Relaxed structures from a DFT study of Mn substituting for Ti at the (011) twin boundary in C54 TiSi2

They can include metastable forms and reference structures, such as a clean host or a free molecule. Learned potentials proposed many of the starting structures, and made any amorphous part.

A slab (1 Mn, 128 Si and 63 Ti atoms, net moment 2.3 μB), relaxed in r2SCAN with the first 40 atoms held:
192
Lattice="9.5577 5.9227 0 -9.5577 5.9227 0 0 0 36.36" pbc="T T F"
Si 0.636 0.672 14.702
Si -5.349 3.63 14.705
Si -0.57 3.63 14.705
Si 4.209 3.63 14.705
Si -4.143 6.595 14.702
Si 0.636 6.595 14.702
Si 5.415 6.595 14.702
Si -0.57 9.553 14.705
Si -2.964 2.669 15.547
Si 1.815 2.669 15.547
Si -6.527 5.633 15.548
Si -1.748 5.633 15.548
Si 3.031 5.633 15.548
Si 7.81 5.633 15.548
Si -2.964 8.592 15.547
Si 1.815 8.592 15.547
Ti -0.604 1.732 16.701
Ti -4.108 4.691 16.7
Ti 0.671 4.692 16.7
Ti 5.45 4.691 16.7
Ti -5.383 7.656 16.701
Ti -0.604 7.655 16.701
Ti 4.175 7.655 16.701
Ti 0.671 10.614 16.7
Si -2.963 2.673 17.856
Si 1.816 2.673 17.856
Si -6.526 5.635 17.856
Si -1.747 5.635 17.856
Si 3.032 5.635 17.856
Si 7.811 5.635 17.856
Si -2.963 8.596 17.856
Si 1.816 8.596 17.856
Si 0.637 0.671 18.694
Si -5.348 3.632 18.695
Si -0.569 3.632 18.695
Si 4.21 3.632 18.695
Si -4.142 6.594 18.694
Si 0.637 6.594 18.694
Si 5.416 6.594 18.694
Si -0.569 9.555 18.695
Si -0.317 3.157 6.474
Si -5.198 3.278 6.47
Si -0.147 8.981 6.521
Si 4.237 5.168 6.892
Si -0.696 5.39 6.908
Si -5.368 5.557 6.929
Si -0.621 11.251 6.89
Si -4.295 7.869 6.96
Ti -2.979 4.3 7.726
Ti 6.606 4.255 7.698
Ti 1.871 10.263 7.734
Ti -1.753 1.394 7.794
Ti 1.79 4.37 7.763
Ti 3.035 7.304 7.774
Ti -1.826 7.365 7.788
Mn -6.422 7.261 8.134
Si 4.168 3.454 8.619
Si 0.705 0.449 8.706
Si 5.428 6.346 8.675
Si 0.65 6.38 8.727
Si -5.335 3.392 8.826
Si -0.562 3.396 8.805
Si -4.057 6.318 8.838
Si -0.541 9.322 8.815
Si -2.97 2.432 9.703
Si -1.73 5.368 9.71
Si 3.021 5.37 9.745
Si 7.828 5.357 9.698
Si 1.817 8.374 9.702
Si 1.812 2.442 9.754
Si -6.509 5.337 9.789
Si -2.946 8.388 9.779
Ti -0.561 1.479 10.68
Ti -4.134 4.454 10.747
Ti 0.64 4.48 10.711
Ti 5.4 4.463 10.696
Ti -0.566 7.408 10.716
Ti 4.217 7.401 10.691
Ti 0.649 10.395 10.727
Ti -5.344 7.415 10.755
Si -1.754 3.522 11.677
Si 3.021 3.54 11.689
Si -7.737 6.513 11.672
Si -2.944 6.489 11.689
Si 1.829 6.505 11.673
Si 6.608 6.492 11.655
Si 3.019 9.431 11.693
Si -1.753 9.46 11.691
Si 0.615 2.524 12.713
Si -5.339 5.468 12.74
Si -0.555 5.474 12.725
Si 4.228 5.485 12.713
Si 0.624 8.439 12.721
Si 5.4 8.426 12.721
Si -4.148 8.452 12.725
Si -0.558 11.408 12.717
Ti -1.751 1.593 13.663
Ti -2.966 4.549 13.671
Ti 1.811 4.555 13.675
Ti 6.592 4.555 13.674
Ti -6.526 7.516 13.667
Ti -1.742 7.516 13.674
Ti 3.03 7.513 13.673
Ti 1.81 10.475 13.671
Ti -1.744 1.595 19.729
Ti -2.967 4.556 19.727
Ti 1.812 4.557 19.727
Ti 6.591 4.557 19.727
Ti -6.523 7.518 19.729
Ti -1.744 7.518 19.729
Ti 3.034 7.518 19.729
Ti 1.812 10.479 19.727
Si 0.624 2.529 20.683
Si -5.334 5.488 20.682
Si -0.555 5.488 20.681
Si 4.223 5.488 20.682
Si -4.155 8.452 20.683
Si 0.623 8.452 20.683
Si 5.402 8.452 20.684
Si -0.556 11.41 20.682
Si -1.756 3.541 21.725
Si 3.023 3.541 21.725
Si -7.737 6.497 21.721
Si -2.958 6.497 21.721
Si 1.821 6.497 21.721
Si 6.6 6.497 21.721
Si -1.756 9.463 21.725
Si 3.023 9.463 21.724
Ti -0.562 1.498 22.678
Ti -4.153 4.46 22.681
Ti 0.626 4.46 22.681
Ti 5.405 4.46 22.681
Ti -5.341 7.421 22.678
Ti -0.562 7.421 22.678
Ti 4.217 7.421 22.678
Ti 0.626 10.383 22.681
Si -2.954 2.422 23.635
Si 1.825 2.422 23.635
Si -6.539 5.382 23.64
Si -1.76 5.382 23.639
Si 3.019 5.382 23.639
Si 7.798 5.382 23.639
Si -2.954 8.345 23.635
Si 1.825 8.345 23.635
Si 0.633 0.457 24.668
Si -5.336 3.437 24.684
Si -0.557 3.437 24.684
Si 4.222 3.437 24.684
Si -4.146 6.38 24.668
Si 0.633 6.379 24.668
Si 5.412 6.379 24.668
Si -0.557 9.36 24.684
Ti -1.743 1.41 25.631
Ti -6.522 7.333 25.631
Ti -1.743 7.333 25.631
Ti 3.036 7.333 25.631
Ti -2.956 4.34 25.655
Ti 1.823 4.34 25.655
Ti 6.602 4.34 25.655
Ti 1.823 10.262 25.655
Si 0.664 2.295 26.634
Si -5.355 5.305 26.633
Si -0.577 5.305 26.633
Si 4.202 5.305 26.633
Si -4.114 8.217 26.633
Si 0.664 8.217 26.634
Si 5.443 8.217 26.633
Si -0.577 11.228 26.633
Si -7.724 6.259 27.54
Si -2.945 6.259 27.54
Si 1.834 6.259 27.54
Si 6.613 6.259 27.54
Si -1.722 3.275 27.624
Si 3.057 3.275 27.624
Si -1.722 9.198 27.624
Si 3.057 9.198 27.624
Ti -0.564 1.225 28.611
Ti -4.159 4.274 28.557
Ti 0.62 4.274 28.557
Ti 5.399 4.274 28.557
Ti -5.343 7.148 28.611
Ti -0.564 7.148 28.611
Ti 4.215 7.148 28.611
Ti 0.621 10.197 28.557
Si -3.042 2.278 29.452
Si 1.737 2.277 29.452
Si -3.042 8.201 29.452
Si 1.737 8.2 29.452
Si -7.384 5.939 29.86
Si -2.606 5.939 29.86
Si 2.174 5.939 29.86
Si 6.952 5.94 29.86

A slab (1 Mn, 128 Si and 63 Ti atoms, net moment 2.1 μB), relaxed in r2SCAN with the first 40 atoms held:
192
Lattice="9.5577 5.9227 0 -9.5577 5.9227 0 0 0 36.36" pbc="T T F"
Si 0.636 0.672 14.702
Si -5.349 3.63 14.705
Si -0.57 3.63 14.705
Si 4.209 3.63 14.705
Si -4.143 6.595 14.702
Si 0.636 6.595 14.702
Si 5.415 6.595 14.702
Si -0.57 9.553 14.705
Si -2.964 2.669 15.547
Si 1.815 2.669 15.547
Si -6.527 5.633 15.548
Si -1.748 5.633 15.548
Si 3.031 5.633 15.548
Si 7.81 5.633 15.548
Si -2.964 8.592 15.547
Si 1.815 8.592 15.547
Ti -0.604 1.732 16.701
Ti -4.108 4.691 16.7
Ti 0.671 4.692 16.7
Ti 5.45 4.691 16.7
Ti -5.383 7.656 16.701
Ti -0.604 7.655 16.701
Ti 4.175 7.655 16.701
Ti 0.671 10.614 16.7
Si -2.963 2.673 17.856
Si 1.816 2.673 17.856
Si -6.526 5.635 17.856
Si -1.747 5.635 17.856
Si 3.032 5.635 17.856
Si 7.811 5.635 17.856
Si -2.963 8.596 17.856
Si 1.816 8.596 17.856
Si 0.637 0.671 18.694
Si -5.348 3.632 18.695
Si -0.569 3.632 18.695
Si 4.21 3.632 18.695
Si -4.142 6.594 18.694
Si 0.637 6.594 18.694
Si 5.416 6.594 18.694
Si -0.569 9.555 18.695
Si -0.215 3.078 6.498
Si 4.563 3.078 6.498
Si -0.216 9.001 6.497
Si 4.563 9.001 6.498
Si -5.429 5.34 6.905
Si -0.65 5.34 6.905
Si 4.129 5.341 6.905
Si -0.65 11.263 6.905
Ti -2.95 4.286 7.745
Ti 1.829 4.286 7.746
Ti 6.608 4.285 7.745
Ti 1.829 10.209 7.745
Ti -1.767 1.413 7.802
Ti -6.546 7.335 7.802
Ti -1.767 7.335 7.802
Ti 3.012 7.335 7.802
Si -8.889 6.335 8.734
Si -4.11 6.335 8.734
Si 0.669 6.334 8.734
Si 5.448 6.334 8.735
Si -5.332 3.397 8.818
Si -0.554 3.397 8.818
Si 4.225 3.397 8.818
Si -0.553 9.32 8.817
Si -2.967 2.441 9.727
Si 1.812 2.441 9.727
Si -6.502 5.354 9.726
Si -1.723 5.354 9.726
Si 3.056 5.354 9.726
Si 7.835 5.354 9.726
Si -2.967 8.364 9.727
Si 1.812 8.363 9.727
Ti -0.564 1.477 10.703
Ti -4.131 4.471 10.728
Ti 0.648 4.471 10.728
Ti 5.427 4.471 10.729
Ti -5.343 7.4 10.703
Ti -0.564 7.4 10.703
Ti 4.215 7.4 10.703
Ti 0.648 10.393 10.728
Si -1.752 3.527 11.686
Si 3.026 3.527 11.686
Si -7.726 6.507 11.668
Si -2.947 6.507 11.668
Si 1.832 6.507 11.668
Si 6.611 6.507 11.668
Si -1.752 9.449 11.686
Si 3.026 9.45 11.686
Si 0.622 2.517 12.719
Si -5.333 5.48 12.723
Si -0.554 5.48 12.723
Si 4.225 5.481 12.723
Si -4.157 8.44 12.719
Si 0.622 8.44 12.719
Si 5.4 8.44 12.719
Si -0.554 11.403 12.723
Ti -1.749 1.593 13.671
Ti -2.965 4.554 13.672
Ti 1.814 4.554 13.672
Ti 6.593 4.554 13.672
Ti -6.528 7.516 13.671
Ti -1.749 7.516 13.671
Ti 3.03 7.516 13.671
Ti 1.814 10.476 13.672
Ti -1.746 1.595 19.728
Ti -2.966 4.555 19.727
Ti 1.813 4.556 19.73
Ti 6.592 4.556 19.728
Ti -6.524 7.518 19.728
Ti -1.746 7.517 19.728
Ti 3.033 7.517 19.728
Ti 1.812 10.478 19.728
Si 0.623 2.527 20.683
Si -5.334 5.488 20.683
Si -0.556 5.489 20.684
Si 4.223 5.489 20.683
Si 0.622 8.449 20.683
Si 5.401 8.449 20.684
Si -4.156 8.452 20.684
Si -0.556 11.412 20.683
Si -1.758 3.534 21.723
Si 3.022 3.542 21.725
Si -7.736 6.5 21.721
Si -2.958 6.499 21.722
Si 1.825 6.502 21.728
Si 6.601 6.502 21.724
Si -1.757 9.464 21.723
Si 3.024 9.459 21.723
Ti -0.564 1.494 22.681
Ti -4.147 4.452 22.677
Ti 0.633 4.455 22.678
Ti 5.408 4.463 22.682
Ti -5.345 7.42 22.679
Ti -0.563 7.421 22.683
Ti 4.218 7.417 22.686
Ti 0.632 10.38 22.677
Si -2.958 2.413 23.647
Si 1.819 2.417 23.638
Si -6.537 5.376 23.632
Si -1.752 5.375 23.627
Si 7.794 5.388 23.646
Si -2.963 8.349 23.629
Si 1.83 8.341 23.642
Si 3.02 5.385 23.652
Si 0.619 0.445 24.67
Si -5.343 3.416 24.675
Si -0.563 3.409 24.668
Si 4.218 3.423 24.667
Si -4.155 6.36 24.653
Si 0.639 6.369 24.669
Si 5.392 6.372 24.698
Si -0.563 9.358 24.668
Ti -2.947 4.348 25.635
Ti -6.536 7.328 25.631
Ti -1.746 7.324 25.598
Ti 1.826 10.274 25.643
Ti -1.774 1.401 25.665
Ti 1.823 4.336 25.656
Ti 6.612 4.351 25.659
Ti 3.012 7.323 25.666
Si 0.61 2.337 26.624
Si -5.366 5.274 26.6
Si -0.558 5.276 26.602
Si -4.148 8.272 26.588
Si 0.642 8.262 26.594
Si -0.583 11.202 26.622
Si 4.201 5.282 26.652
Si 5.387 8.299 26.661
Si -2.983 6.242 27.484
Si 1.792 6.24 27.639
Si -7.77 6.252 27.569
Si 3.003 3.295 27.744
Si -1.787 3.368 27.746
Si 6.55 6.282 27.697
Si -1.741 9.231 27.742
Si 2.984 9.293 27.757
Mn -0.576 7.191 28.327
Ti -5.322 7.168 28.536
Ti -0.599 1.272 28.582
Ti 0.606 4.225 28.635
Ti 5.407 4.177 28.622
Ti -4.171 4.352 28.646
Ti 4.165 7.203 28.615
Ti 0.576 10.182 28.647
Si -2.979 2.09 29.438
Si -2.811 7.657 29.444
Si 1.694 7.926 29.398
Si 1.84 1.883 29.464
Si 2.929 5.069 29.492
Si 7.68 5.101 29.485
Si -1.751 5.321 29.465
Si -6.755 5.313 29.569

A slab (128 Si and 64 Ti atoms), relaxed in r2SCAN with the first 40 atoms held:
192
Lattice="9.5577 5.9227 0 -9.5577 5.9227 0 0 0 36.36" pbc="T T F"
Si 0.636 0.672 14.702
Si -5.349 3.63 14.705
Si -0.57 3.63 14.705
Si 4.209 3.63 14.705
Si -4.143 6.595 14.702
Si 0.636 6.595 14.702
Si 5.415 6.595 14.702
Si -0.57 9.553 14.705
Si -2.964 2.669 15.547
Si 1.815 2.669 15.547
Si -6.527 5.633 15.548
Si -1.748 5.633 15.548
Si 3.031 5.633 15.548
Si 7.81 5.633 15.548
Si -2.964 8.592 15.547
Si 1.815 8.592 15.547
Ti -0.604 1.732 16.701
Ti -4.108 4.691 16.7
Ti 0.671 4.692 16.7
Ti 5.45 4.691 16.7
Ti -5.383 7.656 16.701
Ti -0.604 7.655 16.701
Ti 4.175 7.655 16.701
Ti 0.671 10.614 16.7
Si -2.963 2.673 17.856
Si 1.816 2.673 17.856
Si -6.526 5.635 17.856
Si -1.747 5.635 17.856
Si 3.032 5.635 17.856
Si 7.811 5.635 17.856
Si -2.963 8.596 17.856
Si 1.816 8.596 17.856
Si 0.637 0.671 18.694
Si -5.348 3.632 18.695
Si -0.569 3.632 18.695
Si 4.21 3.632 18.695
Si -4.142 6.594 18.694
Si 0.637 6.594 18.694
Si 5.416 6.594 18.694
Si -0.569 9.555 18.695
Si -0.214 3.079 6.498
Si 4.565 3.079 6.498
Si -0.214 9.002 6.498
Si 4.564 9.002 6.498
Si -5.431 5.341 6.906
Si -0.652 5.341 6.907
Si 4.127 5.341 6.906
Si -0.652 11.264 6.906
Ti -2.95 4.286 7.747
Ti 1.829 4.286 7.747
Ti 6.607 4.286 7.747
Ti 1.829 10.209 7.747
Ti -1.768 1.414 7.801
Ti -6.547 7.337 7.801
Ti -1.768 7.336 7.801
Ti 3.011 7.337 7.801
Si -8.89 6.335 8.734
Si -4.111 6.335 8.734
Si 0.668 6.335 8.734
Si 5.447 6.335 8.734
Si -5.333 3.397 8.818
Si -0.554 3.397 8.818
Si 4.225 3.397 8.818
Si -0.554 9.32 8.818
Si -2.967 2.441 9.727
Si 1.812 2.441 9.727
Si -6.502 5.355 9.726
Si -1.723 5.355 9.726
Si 3.056 5.355 9.726
Si 7.835 5.355 9.726
Si -2.967 8.364 9.727
Si 1.812 8.364 9.727
Ti -0.564 1.478 10.704
Ti -4.131 4.471 10.728
Ti 0.648 4.471 10.728
Ti 5.427 4.471 10.728
Ti -5.343 7.4 10.703
Ti -0.564 7.4 10.703
Ti 4.215 7.4 10.703
Ti 0.648 10.394 10.728
Si -1.753 3.527 11.686
Si 3.026 3.527 11.686
Si -7.726 6.507 11.668
Si -2.948 6.507 11.668
Si 1.831 6.507 11.668
Si 6.61 6.507 11.668
Si -1.753 9.45 11.686
Si 3.026 9.45 11.686
Si 0.622 2.517 12.719
Si -5.333 5.481 12.723
Si -0.554 5.481 12.723
Si 4.224 5.481 12.723
Si -4.157 8.44 12.719
Si 0.622 8.44 12.719
Si 5.4 8.44 12.719
Si -0.554 11.403 12.723
Ti -1.749 1.593 13.671
Ti -2.965 4.554 13.672
Ti 1.814 4.554 13.672
Ti 6.593 4.554 13.672
Ti -6.528 7.516 13.671
Ti -1.749 7.516 13.671
Ti 3.03 7.516 13.671
Ti 1.814 10.476 13.672
Ti -1.745 1.595 19.727
Ti -2.966 4.555 19.728
Ti 1.813 4.556 19.728
Ti 6.592 4.556 19.728
Ti -6.524 7.518 19.727
Ti -1.745 7.518 19.727
Ti 3.034 7.517 19.728
Ti 1.813 10.478 19.728
Si 0.623 2.528 20.684
Si -5.334 5.49 20.684
Si -0.555 5.49 20.684
Si 4.224 5.489 20.683
Si 5.401 8.45 20.684
Si -4.156 8.451 20.683
Si 0.623 8.45 20.684
Si -0.556 11.412 20.684
Si -1.757 3.538 21.723
Si 3.022 3.54 21.724
Si -7.735 6.502 21.723
Si -2.956 6.502 21.723
Si 1.825 6.501 21.726
Si 6.603 6.501 21.725
Si -1.757 9.462 21.724
Si 3.023 9.46 21.723
Ti -0.564 1.496 22.682
Ti -4.146 4.456 22.678
Ti 0.632 4.458 22.679
Ti 5.41 4.459 22.681
Ti -5.342 7.421 22.681
Ti -0.562 7.42 22.683
Ti 4.216 7.418 22.683
Ti 0.632 10.38 22.679
Si -2.957 2.416 23.64
Si 1.821 2.419 23.639
Si -6.535 5.382 23.635
Si -1.754 5.381 23.637
Si 3.022 5.382 23.646
Si 7.799 5.383 23.645
Si -2.957 8.344 23.64
Si 1.824 8.341 23.641
Si 0.619 0.444 24.67
Si -5.342 3.417 24.669
Si -0.563 3.417 24.669
Si 4.219 3.42 24.669
Si -4.153 6.365 24.661
Si 0.628 6.366 24.671
Si 5.4 6.368 24.68
Si -0.559 9.343 24.67
Ti -1.768 1.401 25.648
Ti -2.95 4.349 25.639
Ti -6.539 7.328 25.635
Ti -1.753 7.326 25.632
Ti 3.018 7.322 25.648
Ti 1.83 10.274 25.639
Ti 1.83 4.349 25.656
Ti 6.61 4.35 25.656
Si 0.614 2.352 26.62
Si -5.357 5.284 26.606
Si -0.569 5.286 26.619
Si 4.206 5.287 26.637
Si -4.154 8.269 26.61
Si 0.631 8.277 26.619
Si 5.397 8.282 26.63
Si -0.583 11.208 26.623
Si -7.773 6.257 27.583
Si -2.974 6.252 27.571
Si 3 3.317 27.739
Si -1.785 3.352 27.727
Si 1.812 6.275 27.656
Si 6.569 6.278 27.656
Si -1.775 9.24 27.744
Si 3 9.275 27.727
Ti -0.582 1.272 28.578
Ti 0.599 4.25 28.63
Ti 5.384 4.22 28.63
Ti -4.19 4.289 28.636
Ti -5.342 7.176 28.557
Ti -0.548 7.186 28.573
Ti 4.209 7.201 28.595
Ti 0.593 10.179 28.63
Si 1.837 1.902 29.459
Si -2.938 2.028 29.454
Si 2.921 5.106 29.496
Si 7.673 5.128 29.497
Si -6.729 5.245 29.541
Si -1.924 5.235 29.545
Si -2.933 7.768 29.474
Si 1.859 7.94 29.462
